Relaxed surfaces of FeCo6 (R-3)

Miller indices refer to the conventional cell with roughly a = 6.6 Å, c = 6.1 Å. A slab's termination, or an adsorbate's site, needn't be the most stable one. Unless it was free, the lattice is the bulk crystal's, which may come from another functional.

A (11-20) slab (24 Co and 4 Fe atoms, net moment 55.7 μB), relaxed in r2SCAN with the first 10 atoms held:
28
Lattice="4.3154 0 0 -1.4345 5.3849 0 0 0 26.8361" pbc="T T F"
Co -0.718 5.016 11.295
Co 2.858 0.765 11.78
Co 0.74 1.927 12.246
Co 2.882 3.061 12.731
Co 0.721 4.217 13.176
Fe 0 0 13.661
Co 2.16 1.167 14.146
Co -0.001 2.324 14.59
Co 2.141 3.458 15.076
Co 0.023 4.62 15.541
Fe 4.261 0.089 7.2
Co 2.125 1.182 7.675
Co -0.034 2.371 8.043
Co 2.121 3.496 8.458
Co 0.03 4.625 8.889
Co 3.624 0.349 9.472
Co 1.458 1.524 9.895
Fe -0.715 2.699 10.336
Co 1.437 3.855 10.844
Co 3.607 0.373 16.04
Co 1.445 1.516 16.474
Fe 3.579 2.701 16.974
Co 1.423 3.901 17.409
Co -0.736 5.031 17.956
Co 2.898 0.759 18.424
Co 0.753 1.909 18.759
Co 2.916 3.086 19.232
Co 0.751 4.13 19.59
